Relaxed surfaces of MgIn2N2 (P63/mmc)

Miller indices refer to the conventional cell with roughly a = 3.3 Å, c = 15.3 Å. A slab's termination, or an adsorbate's site, needn't be the most stable one. Unless it was free, the lattice is the bulk crystal's, which may come from another functional.

A (10-10) slab (16 In, 8 Mg and 16 N atoms), relaxed in r2SCAN+rVV10:
40
Lattice="3.2931 0 0 0 15.3308 0 0 0 26.6984" pbc="T T F"
In 1.647 10.045 7.277
In 1.647 12.951 7.277
N 0 8.984 8.136
N 0 14.013 8.136
Mg 1.647 0.035 9.306
Mg 1.647 7.63 9.306
N 0 1.154 10.084
N 0 6.512 10.084
In 0 10.13 10.11
In 0 12.866 10.11
In 1.647 2.428 10.779
In 1.647 5.238 10.779
N 1.647 9.036 10.995
N 1.647 13.96 10.995
Mg 0 0.038 11.965
Mg 0 7.627 11.965
N 1.647 1.307 12.851
N 1.647 6.358 12.851
In 1.647 10.116 12.971
In 1.647 12.88 12.971
In 0 2.451 13.728
In 0 5.215 13.728
N 0 8.972 13.847
N 0 14.024 13.847
Mg 1.647 7.703 14.734
Mg 1.647 15.293 14.734
N 0 1.371 15.703
N 0 6.294 15.703
In 0 10.093 15.919
In 0 12.903 15.919
In 1.647 2.465 16.588
In 1.647 5.201 16.588
N 1.647 8.819 16.614
N 1.647 14.177 16.614
Mg 0 7.7 17.392
Mg 0 15.296 17.392
N 1.647 1.318 18.562
N 1.647 6.347 18.562
In 0 2.379 19.421
In 0 5.286 19.421

A (11-26) slab (32 In, 16 Mg and 32 N atoms), relaxed in r2SCAN+rVV10:
80
Lattice="5.7039 0 0 0 18.2383 0 0 0 25.392" pbc="T T F"
N 0.62 6.305 7.274
N 2.232 15.424 7.274
In 0.829 1.767 7.797
In 4.763 7.537 7.812
In 2.023 10.886 7.797
In 3.793 16.656 7.812
Mg 5.397 4.661 8.077
Mg 3.159 13.78 8.077
N 4.78 2.776 8.63
N 3.775 11.896 8.63
N 3.751 5.753 8.751
N 4.804 14.872 8.751
In 1.833 6.662 8.972
In 1.019 15.781 8.972
In 3.812 0.921 9.146
In 4.744 10.04 9.146
Mg 2.933 3.776 9.436
Mg 5.622 12.895 9.436
N 1.915 1.812 9.814
N 0.937 10.931 9.814
N 0.951 4.815 10.006
N 1.901 13.935 10.006
Mg 0.027 2.863 10.62
In 1.902 9.033 10.587
Mg 2.825 11.982 10.62
In 0.95 18.152 10.587
In 4.77 5.834 10.68
In 3.785 14.953 10.68
N 4.75 0.908 11.225
N 3.806 10.027 11.225
N 3.803 3.956 11.402
N 4.753 13.075 11.402
Mg 2.847 1.976 12.041
In 1.891 4.918 11.987
In 4.766 8.224 12.013
Mg 0.005 11.096 12.041
In 0.961 14.037 11.987
In 3.79 17.343 12.013
N 1.879 0.036 12.63
N 0.973 9.155 12.63
N 0.973 3.039 12.762
N 1.879 12.159 12.762
Mg 0.005 1.099 13.352
In 4.766 3.971 13.38
In 1.891 7.277 13.405
Mg 2.847 10.218 13.352
In 3.79 13.09 13.38
In 0.961 16.396 13.405
N 3.803 8.239 13.99
N 4.753 17.358 13.99
N 3.806 2.168 14.167
N 4.75 11.287 14.167
In 4.77 6.361 14.712
In 3.785 15.48 14.712
Mg 2.825 0.213 14.772
In 1.902 3.162 14.805
Mg 0.027 9.332 14.772
In 0.95 12.281 14.805
N 0.951 7.379 15.386
N 1.901 16.499 15.386
N 0.937 1.264 15.578
N 1.915 10.383 15.578
Mg 2.933 8.419 15.956
Mg 5.622 17.538 15.956
In 4.744 2.154 16.246
In 3.812 11.274 16.246
In 1.833 5.533 16.42
In 1.019 14.652 16.42
N 3.751 6.442 16.641
N 4.804 15.561 16.641
N 3.775 0.299 16.762
N 4.78 9.418 16.762
Mg 5.397 7.534 17.315
Mg 3.159 16.653 17.315
In 2.023 1.309 17.595
In 4.763 4.658 17.58
In 0.829 10.428 17.595
In 3.793 13.777 17.58
N 0.62 5.89 18.118
N 2.232 15.009 18.118

A (10-16) slab (24 In, 12 Mg and 24 N atoms), relaxed in r2SCAN+rVV10:
60
Lattice="3.2931 0 0 0 22.9748 0 0 0 25.3" pbc="T T F"
In 0 22.75 6.88
In 1.647 4.289 7.231
N 0 5.661 7.579
N 0 20.812 7.798
Mg 1.647 7.083 7.889
N 0 8.737 8.141
Mg 0 18.744 8.25
In 1.647 10.133 8.419
N 0 16.757 8.5
In 0 14.732 8.58
In 0 1.911 9.121
In 1.647 21.123 9.15
N 1.647 3.418 9.285
Mg 0 4.975 9.697
N 1.647 18.972 9.734
Mg 1.647 16.792 9.811
N 1.647 6.652 10.044
N 1.647 14.346 10.036
In 0 8.085 10.304
In 1.647 12.226 10.402
In 0 18.976 11.192
In 1.647 22.931 11.217
N 0 1.424 11.348
Mg 1.647 2.918 11.627
N 0 16.772 11.57
Mg 0 14.516 11.722
N 0 4.492 11.902
N 0 12.229 11.896
In 1.647 5.943 12.136
In 0 10.04 12.292
In 1.647 16.792 13.008
In 0 20.889 13.164
N 1.647 14.604 13.404
N 1.647 22.341 13.398
Mg 1.647 12.316 13.578
Mg 0 0.94 13.673
N 1.647 10.06 13.73
N 1.647 2.433 13.952
In 0 3.902 14.083
In 1.647 7.856 14.108
In 0 14.606 14.898
In 1.647 18.748 14.996
N 0 12.486 15.264
N 0 20.18 15.256
Mg 0 10.04 15.489
N 0 7.86 15.566
Mg 1.647 21.858 15.603
N 0 0.44 16.015
In 0 5.71 16.15
In 1.647 1.947 16.179
In 1.647 12.101 16.72
N 1.647 10.076 16.8
In 0 16.699 16.881
Mg 1.647 8.088 17.05
N 1.647 18.095 17.159
Mg 0 19.75 17.411
N 1.647 6.02 17.502
N 1.647 21.171 17.721
In 0 22.544 18.069
In 1.647 4.083 18.42

A (10-14) slab (20 In, 10 Mg and 20 N atoms), relaxed in r2SCAN+rVV10:
50
Lattice="3.2931 0 0 0 19.1095 0 0 0 26.6838" pbc="T T F"
In 0 0.421 7.277
N 0 17.669 8.266
In 0 3.173 8.698
N 1.647 7.703 8.749
In 0 9.156 8.735
N 1.647 4.564 8.774
Mg 0 6.057 8.818
Mg 0 15.673 9.129
In 1.647 18.186 9.59
N 0 13.766 9.684
In 0 11.738 10.086
N 1.647 16.212 10.507
N 0 2.82 10.95
Mg 1.647 4.4 10.997
N 0 6.04 11.037
In 1.647 7.514 10.988
In 1.647 1.372 11.108
Mg 1.647 14.007 11.088
N 1.647 11.844 11.645
In 0 16.49 11.971
In 1.647 9.853 12.469
N 0 14.458 12.777
In 0 5.785 13.237
Mg 0 2.745 13.342
N 1.647 4.307 13.33
Mg 0 12.299 13.342
N 1.647 1.182 13.354
In 0 18.814 13.447
N 0 10.141 13.907
In 1.647 14.746 14.215
In 0 8.109 14.713
N 1.647 12.755 15.038
In 1.647 4.117 15.576
Mg 1.647 10.592 15.595
N 0 18.559 15.647
Mg 1.647 1.089 15.686
N 0 2.669 15.733
In 1.647 17.085 15.695
N 1.647 8.387 16.177
In 0 12.861 16.598
N 0 10.833 16.999
In 1.647 6.413 17.094
Mg 0 8.925 17.555
N 1.647 0.925 17.91
In 0 15.442 17.949
N 1.647 16.896 17.935
Mg 0 18.542 17.866
In 0 2.316 17.986
N 0 6.93 18.418
In 0 5.069 19.407

A (11-26) slab (32 In, 16 Mg and 32 N atoms), relaxed in r2SCAN+rVV10:
80
Lattice="5.7039 0 0 0 18.2383 0 0 0 26.9247" pbc="T T F"
In 0.739 0.213 6.936
N 0.611 8.131 8.044
N 2.158 17.336 8.027
In 0.79 3.45 8.52
In 3.862 0.259 8.556
In 4.766 9.379 8.601
Mg 3.131 15.57 8.844
Mg 5.404 6.476 8.861
N 4.792 4.577 9.363
N 3.909 13.826 9.431
N 3.754 7.578 9.541
N 4.789 16.745 9.481
In 1.831 8.469 9.737
In 4.733 11.967 9.849
In 3.787 2.749 9.913
In 1.014 17.583 9.937
Mg 2.927 5.582 10.204
Mg 5.692 14.649 10.207
N 1.9 3.632 10.569
N 1.905 15.765 10.749
N 0.948 6.619 10.776
N 0.866 12.76 10.792
Mg 2.766 13.737 11.219
In 1.862 10.918 11.294
In 0.952 1.764 11.373
Mg 0.028 4.668 11.355
In 3.807 16.737 11.45
In 4.772 7.64 11.47
N 4.739 2.708 11.988
N 3.765 11.825 11.991
N 3.802 5.748 12.173
N 4.784 14.929 12.189
In 3.787 0.895 12.774
Mg 2.853 3.767 12.799
In 1.884 6.694 12.762
In 4.742 10.05 12.772
Mg 0.018 12.875 12.799
In 0.997 15.808 12.789
N 1.881 1.832 13.398
N 0.964 10.908 13.387
N 0.971 4.811 13.527
N 1.888 13.974 13.538
Mg 5.703 2.876 14.125
In 1.855 9.074 14.136
Mg 2.834 12.007 14.126
In 4.769 5.749 14.151
In 3.814 14.832 14.153
In 0.968 18.188 14.163
N 3.772 9.952 14.736
N 4.754 0.895 14.752
N 3.816 3.935 14.937
N 4.79 13.057 14.933
In 4.749 8.145 15.475
In 3.784 17.241 15.455
Mg 2.824 1.975 15.569
In 1.9 4.879 15.552
In 0.99 13.964 15.631
Mg 0.086 11.144 15.706
N 1.904 0.024 16.149
N 1.986 12.122 16.133
N 0.947 9.117 16.176
N 0.952 3.011 16.355
Mg 5.629 1.061 16.721
Mg 2.864 10.233 16.718
In 4.768 3.895 17.012
In 1.838 7.298 16.988
In 3.823 12.914 17.076
In 1.021 16.413 17.187
N 3.767 8.137 17.443
N 4.802 17.304 17.384
N 4.647 11.056 17.494
N 3.764 2.066 17.562
Mg 3.152 0.167 18.064
Mg 5.424 9.312 18.08
In 3.789 15.503 18.323
In 2.062 3.193 18.405
In 4.693 6.384 18.369
N 0.694 7.546 18.897
N 2.24 16.75 18.88
In 2.113 6.431 19.989

A (11-28) slab (36 In, 18 Mg and 36 N atoms), relaxed in r2SCAN+rVV10:
90
Lattice="5.7039 0 0 0 20.2126 0 0 0 26.1502" pbc="T T F"
In 1.146 0.508 7.285
In 4.558 10.614 7.285
N 3.535 8.824 7.743
N 2.169 18.93 7.743
Mg 2.586 6.869 8.262
Mg 3.118 16.975 8.262
In 1.768 9.772 8.53
In 3.936 19.878 8.53
N 1.805 5.066 8.591
N 3.899 15.172 8.591
In 0.963 3.209 8.829
In 4.74 13.316 8.829
N 0.914 7.891 9.083
N 4.789 17.997 9.083
Mg 0.051 5.783 9.506
Mg 5.653 15.889 9.506
In 4.696 8.681 9.677
In 1.008 18.788 9.677
N 4.86 3.821 9.838
N 0.844 13.927 9.838
In 3.873 1.98 10.154
N 3.8 6.779 10.194
In 1.831 12.086 10.154
N 1.904 16.886 10.194
Mg 2.965 4.75 10.341
Mg 2.739 14.856 10.341
N 1.921 2.665 10.838
N 3.783 12.772 10.838
In 1.902 7.659 11.05
In 3.801 17.766 11.05
In 0.962 0.784 11.415
In 4.742 10.89 11.415
N 0.921 5.769 11.524
N 4.783 15.875 11.524
Mg 0.01 3.671 11.826
Mg 5.694 13.778 11.826
N 4.761 1.632 12.196
In 4.707 6.552 12.237
N 0.943 11.738 12.196
In 0.997 16.658 12.237
N 3.805 4.607 12.727
In 1.912 9.845 12.711
N 1.899 14.713 12.727
In 3.792 19.951 12.711
Mg 2.852 2.595 13.075
Mg 2.852 12.701 13.075
N 1.899 0.583 13.423
In 1.912 5.451 13.44
N 3.805 10.689 13.423
In 3.792 15.558 13.44
In 4.707 8.744 13.914
In 0.997 18.851 13.914
N 0.943 3.558 13.954
N 4.761 13.664 13.954
Mg 5.694 1.518 14.324
Mg 0.01 11.625 14.324
N 0.921 9.527 14.626
N 4.783 19.633 14.626
In 4.742 4.406 14.736
In 0.962 14.512 14.736
In 1.902 7.637 15.1
In 3.801 17.743 15.1
N 3.783 2.524 15.312
N 1.921 12.631 15.312
Mg 2.739 0.44 15.809
Mg 2.965 10.546 15.809
In 1.831 3.21 15.996
N 3.8 8.517 15.956
In 3.873 13.316 15.996
N 1.904 18.623 15.956
N 0.844 1.369 16.312
N 4.86 11.475 16.312
In 4.696 6.615 16.473
In 1.008 16.721 16.473
Mg 0.051 9.513 16.644
Mg 5.653 19.62 16.644
N 0.914 7.405 17.067
N 4.789 17.512 17.067
In 4.74 1.98 17.321
In 0.963 12.087 17.321
N 3.899 0.124 17.56
In 1.768 5.524 17.62
N 1.805 10.23 17.56
In 3.936 15.63 17.62
Mg 2.586 8.427 17.888
Mg 3.118 18.534 17.888
N 3.535 6.472 18.407
N 2.169 16.578 18.407
In 4.558 4.682 18.865
In 1.146 14.788 18.865

A (0001) slab (4 In, 2 Mg and 4 N atoms), relaxed in r2SCAN+rVV10:
10
Lattice="3.2931 0 0 -1.6466 2.8519 0 0 0 26.8794" pbc="T T F"
In 1.647 0.951 7.144
N 0 1.901 8.31
Mg 0 0 9.606
N 1.647 0.951 10.9
In 0 1.901 12.04
In 0 1.901 14.839
N 1.647 0.951 15.98
Mg 0 0 17.274
N 0 1.901 18.569
In 1.647 0.951 19.736

A (10-15) slab (40 In, 20 Mg and 40 N atoms), relaxed in r2SCAN+rVV10:
100
Lattice="6.5863 0 0 1.6466 20.9374 0 0 0 24.7813" pbc="T T F"
N 2.03 18.884 7.143
Mg 6.981 19.962 7.149
Mg 3.656 19.871 7.622
N 5.408 18.924 7.735
In 1.543 2.583 7.91
In 3.301 6.469 7.882
In 5.143 2.397 7.952
In 6.57 6.56 7.952
N 1.651 7.902 8.115
N 4.927 7.931 8.136
Mg 3.275 9.318 8.295
Mg 6.597 9.369 8.295
N 4.958 11.003 8.345
In 4.987 17.049 8.332
N 1.639 11.006 8.39
In 3.3 12.387 8.481
In 6.59 12.428 8.517
In 1.839 17.47 8.542
N 1.753 0.615 8.713
N 5.01 0.344 8.783
Mg 6.398 19.135 9.622
N 3.423 16.641 9.709
N 6.687 16.837 9.755
In 4.939 4.42 10.01
In 1.637 4.468 10.034
In 0.123 0.43 10.105
In 3.323 0.593 10.145
N 3.298 5.911 10.082
N 6.57 5.936 10.077
Mg 1.658 7.509 10.323
Mg 4.912 7.475 10.329
In 3.3 14.6 10.258
In 6.635 14.724 10.263
N 3.279 9.143 10.51
N 6.603 9.153 10.506
In 1.652 10.618 10.638
In 4.937 10.554 10.561
N 1.527 19.269 10.936
N 4.982 19.381 11.041
Mg 4.897 17.103 11.397
Mg 1.589 17.069 11.488
N 4.971 14.823 11.719
N 1.675 14.813 11.78
In 6.595 2.515 12.057
In 3.306 2.562 12.101
N 1.646 4.03 12.231
N 4.961 4.03 12.231
In 3.246 19.498 12.246
In 4.955 12.641 12.297
Mg 3.305 5.624 12.381
Mg 6.574 5.602 12.401
N 4.919 7.196 12.55
In 1.694 12.665 12.535
In 6.571 19.522 12.484
N 1.647 7.195 12.55
In 3.285 8.711 12.724
In 6.573 8.664 12.68
N 3.264 17.35 13.001
N 6.555 17.339 13.062
Mg 3.351 15.094 13.294
Mg 6.629 15.06 13.385
N 6.544 12.781 13.741
N 3.412 12.894 13.846
In 1.641 0.607 14.143
In 4.943 0.672 14.22
N 3.276 2.072 14.275
N 6.6 2.083 14.271
Mg 1.635 3.717 14.459
Mg 4.968 3.75 14.452
In 4.891 17.439 14.518
In 1.639 17.563 14.524
In 6.556 10.632 14.636
N 3.31 5.289 14.705
N 6.581 5.315 14.699
In 1.656 6.757 14.747
In 3.17 10.796 14.676
In 4.941 6.806 14.771
N 4.839 15.326 15.026
N 1.517 15.522 15.072
Mg 5.128 13.028 15.159
N 4.869 10.881 15.999
N 1.54 10.61 16.068
In 3.101 14.693 16.239
In 4.936 19.735 16.265
In 1.64 19.776 16.3
N 1.654 0.22 16.391
N 4.921 0.223 16.436
In 6.539 15.114 16.449
Mg 3.282 1.857 16.486
Mg 6.605 1.907 16.486
N 4.953 3.294 16.646
N 1.642 3.324 16.666
In 3.31 4.665 16.83
In 4.736 8.828 16.829
In 6.579 4.756 16.899
In 1.75 8.643 16.871
N 6.118 13.239 17.046
Mg 1.283 12.292 17.159
Mg 4.545 12.201 17.632
N 2.91 13.279 17.638

A (21-30) slab (40 In, 20 Mg and 40 N atoms), relaxed in r2SCAN+rVV10:
100
Lattice="8.7128 0 0 0 15.3308 0 0 0 25.4786" pbc="T T F"
In 2.207 10.032 7.182
In 2.207 12.964 7.182
N 3.786 8.8 7.713
N 3.786 14.197 7.713
Mg 5.438 0.078 8.155
Mg 5.438 7.587 8.155
In 7.667 10.095 8.247
In 7.667 12.901 8.247
N 7.258 1.147 8.294
N 7.258 6.518 8.294
In 0.214 2.382 8.352
In 0.214 5.283 8.352
N 0.788 9.109 8.604
N 0.788 13.887 8.604
Mg 2.605 7.705 9.146
Mg 2.605 15.292 9.146
In 4.427 10.118 9.32
In 4.427 12.878 9.32
N 4.325 1.203 9.495
N 4.325 6.462 9.495
In 6.075 2.45 9.581
In 6.075 5.216 9.581
N 6.341 9.07 9.597
N 6.341 13.926 9.597
Mg 8.063 0.034 9.945
Mg 8.063 7.631 9.945
N 1.156 1.353 10.124
N 1.156 6.313 10.124
In 1.315 10.126 10.51
In 1.315 12.87 10.51
In 3.027 2.449 10.634
In 3.027 5.217 10.634
N 3.164 9.002 10.846
N 3.164 13.995 10.846
Mg 4.932 0.045 11.201
Mg 4.932 7.62 11.201
N 6.815 1.312 11.455
N 6.815 6.353 11.455
In 6.909 10.114 11.504
In 6.909 12.883 11.504
In 8.684 2.431 11.717
In 8.684 5.234 11.717
N 0.042 8.96 11.903
N 0.042 14.036 11.903
Mg 1.893 7.724 12.337
Mg 1.893 15.272 12.337
N 3.651 1.309 12.574
N 3.651 6.356 12.574
In 3.798 10.126 12.633
In 3.798 12.87 12.633
In 5.537 2.461 12.845
In 5.537 5.205 12.845
N 5.684 8.975 12.905
N 5.684 14.021 12.905
Mg 7.442 0.059 13.142
Mg 7.442 7.607 13.142
N 0.58 1.295 13.576
N 0.58 6.371 13.576
In 0.651 10.097 13.762
In 0.651 12.9 13.762
In 2.427 2.448 13.975
In 2.427 5.217 13.975
N 2.52 8.977 14.024
N 2.52 14.019 14.024
Mg 4.403 7.711 14.278
Mg 4.403 15.286 14.278
N 6.171 1.336 14.632
N 6.171 6.329 14.632
In 6.308 10.114 14.844
In 6.308 12.882 14.844
In 8.02 2.46 14.968
In 8.02 5.205 14.968
N 8.179 9.018 15.355
N 8.179 13.978 15.355
Mg 1.272 7.7 15.533
Mg 1.272 15.296 15.533
N 2.994 1.405 15.882
N 2.994 6.261 15.882
In 3.26 10.115 15.898
In 3.26 12.881 15.898
N 5.01 8.869 15.983
N 5.01 14.128 15.983
In 4.908 2.453 16.159
In 4.908 5.212 16.159
Mg 6.73 0.039 16.333
Mg 6.73 7.626 16.333
N 8.547 1.444 16.875
N 8.547 6.222 16.875
In 0.408 10.048 17.127
In 0.408 12.949 17.127
In 1.668 2.43 17.231
In 1.668 5.236 17.231
N 2.077 8.813 17.184
N 2.077 14.183 17.184
Mg 3.897 7.744 17.324
Mg 3.897 15.252 17.324
N 5.55 1.134 17.765
N 5.55 6.531 17.765
In 7.128 2.366 18.297
In 7.128 5.299 18.297

A (10-11) slab (32 In, 16 Mg and 32 N atoms), relaxed in r2SCAN+rVV10:
80
Lattice="6.5863 0 0 1.6466 15.5938 0 0 0 25.5986" pbc="T T F"
In 1.642 9.535 7.178
In 4.933 9.545 7.179
In 1.727 12.35 7.669
In 4.848 12.361 7.669
Mg 6.587 15.204 7.713
N 3.29 8.385 7.899
N 6.578 8.39 7.895
N 6.583 13.277 8.45
N 3.401 0.478 8.562
N 6.48 0.48 8.562
Mg 1.643 6.894 8.837
Mg 4.946 6.904 8.818
N 3.285 13.25 8.785
In 1.648 1.507 8.957
N 3.29 5.674 9.406
N 6.59 5.665 9.395
In 4.941 1.624 9.553
In 1.648 4.252 9.802
In 4.94 4.335 9.903
In 3.292 9.223 10.036
In 6.585 9.264 10.017
Mg 1.769 14.665 10.101
Mg 4.827 14.669 10.107
In 6.586 12.018 10.435
In 3.293 11.916 10.547
N 1.629 8.012 10.717
N 4.956 8.012 10.71
N 4.939 0.036 11.28
N 3.295 15.59 11.266
Mg 3.275 6.431 11.445
Mg 6.603 6.447 11.427
N 1.629 12.928 11.535
N 4.957 12.927 11.534
N 1.644 5.014 12.07
N 4.944 5.043 12.121
In 3.261 1.024 12.298
In 6.619 1.018 12.296
In 6.591 3.745 12.751
In 3.29 3.752 12.76
In 1.642 8.719 12.848
In 4.943 8.712 12.839
Mg 3.294 14.031 12.826
Mg 6.586 14.027 12.773
In 1.614 11.446 13.302
In 4.972 11.441 13.301
N 3.289 7.421 13.477
N 6.589 7.45 13.529
N 1.664 15.13 14.064
N 4.922 15.132 14.065
Mg 1.63 6.017 14.172
Mg 4.958 6.034 14.154
N 3.294 12.428 14.318
N 6.585 12.468 14.332
N 3.277 4.452 14.888
N 6.604 4.452 14.882
In 4.94 0.549 15.051
In 1.646 0.446 15.164
Mg 1.524 13.393 15.498
Mg 5.053 13.389 15.491
In 1.648 3.201 15.582
In 4.941 3.241 15.563
In 3.292 8.129 15.695
In 6.585 8.213 15.797
In 3.292 10.84 16.046
N 1.642 6.799 16.203
N 4.943 6.791 16.192
In 6.585 10.957 16.641
Mg 3.287 5.561 16.78
Mg 6.59 5.57 16.762
N 6.594 14.808 16.814
N 1.753 11.984 17.037
N 4.832 11.986 17.036
N 3.297 14.782 17.148
N 1.654 4.075 17.703
N 4.943 4.079 17.7
In 3.385 0.104 17.93
In 6.506 0.114 17.93
Mg 3.292 12.854 17.886
In 3.3 2.919 18.419
In 6.591 2.93 18.421

A (10-11) slab (16 In, 8 Mg and 16 N atoms), relaxed in r2SCAN+rVV10 with the first 19 atoms held:
40
Lattice="3.2931 0 0 1.6466 15.5938 0 0 0 27.8919" pbc="T T F"
N 1.647 5.044 11.584
In 3.293 1.005 11.8
In 3.293 3.749 12.31
In 1.647 8.715 12.267
Mg 3.293 14.029 12.289
In 1.647 11.459 12.778
N 3.293 7.42 12.993
N 1.647 15.13 13.461
Mg 1.647 5.971 13.691
N 3.293 12.407 13.921
N 3.293 4.523 14.388
In 1.647 0.483 14.604
In 1.647 3.228 15.114
In 3.293 8.193 15.071
Mg 1.647 13.507 15.093
In 3.293 10.938 15.582
N 1.647 6.898 15.797
N 3.293 14.608 16.264
Mg 3.293 5.45 16.495
In 1.647 13.313 6.946
N 3.293 13.644 8.378
In 3.293 9.126 9.54
Mg 1.647 14.613 9.75
In 3.293 11.992 9.808
N 1.647 7.879 10.19
N 3.293 15.54 10.793
Mg 3.293 6.313 11.024
N 1.647 12.789 11.034
N 1.647 11.969 16.635
N 1.647 3.945 17.23
In 1.647 15.52 17.388
Mg 3.293 12.879 17.649
In 3.293 2.652 17.894
In 1.647 7.521 17.946
N 3.293 6.252 18.57
N 1.647 14.025 19.064
Mg 1.647 4.925 19.182
N 3.293 3.465 20.006
In 3.293 14.874 20.162
In 1.647 2.24 20.74

A (11-22) slab (28 In, 14 Mg and 28 N atoms), relaxed in r2SCAN+rVV10:
70
Lattice="5.7039 0 0 0 15.6805 0 0 0 25.0227" pbc="T T F"
In 0.485 6.634 6.47
In 2.366 14.475 6.47
N 4.514 6.198 7.565
N 4.042 14.039 7.565
N 1.833 0.457 8.029
N 1.019 8.298 8.029
Mg 2.827 7.19 8.072
Mg 0.025 15.03 8.072
In 3.493 1.759 8.233
In 5.063 9.599 8.233
In 3.732 4.525 8.557
In 4.823 12.365 8.557
N 1.926 5.632 9.124
N 0.925 13.473 9.124
Mg 0.019 6.791 9.359
Mg 2.833 14.631 9.359
N 4.674 0.425 9.568
N 3.882 8.265 9.568
In 0.897 1.417 9.831
In 1.955 9.257 9.831
In 0.939 4.144 10.281
In 1.912 11.985 10.281
N 4.719 5.174 10.569
N 3.837 13.014 10.569
Mg 2.838 6.434 10.959
Mg 0.014 14.275 10.959
N 0.991 7.758 11.211
N 1.861 15.598 11.211
In 3.75 1.029 11.48
In 4.806 8.869 11.48
In 3.772 3.747 11.942
In 4.784 11.587 11.942
N 1.863 4.844 12.249
N 0.989 12.684 12.249
Mg 0 6.111 12.511
Mg 2.852 13.951 12.511
N 3.841 7.379 12.774
N 4.715 15.219 12.774
In 0.92 0.636 13.081
In 1.932 8.476 13.081
In 0.898 3.354 13.543
In 1.954 11.194 13.543
N 4.713 4.465 13.812
N 3.843 12.305 13.812
Mg 2.866 5.788 14.063
Mg 5.69 13.628 14.063
N 0.985 7.048 14.454
N 1.867 14.889 14.454
In 3.791 0.238 14.741
In 4.764 8.078 14.741
In 3.749 2.966 15.191
In 4.807 10.806 15.191
N 1.822 3.958 15.454
N 1.03 11.798 15.454
Mg 5.685 5.432 15.664
Mg 2.871 13.272 15.664
N 3.777 6.59 15.899
N 4.778 14.43 15.899
In 1.971 7.697 16.466
In 0.881 15.538 16.466
In 0.641 2.623 16.79
In 2.211 10.463 16.79
N 4.685 3.925 16.994
Mg 2.877 5.032 16.951
N 3.871 11.765 16.994
Mg 5.679 12.873 16.951
N 1.19 6.024 17.458
N 1.662 13.864 17.458
In 5.218 5.588 18.553
In 3.337 13.428 18.553
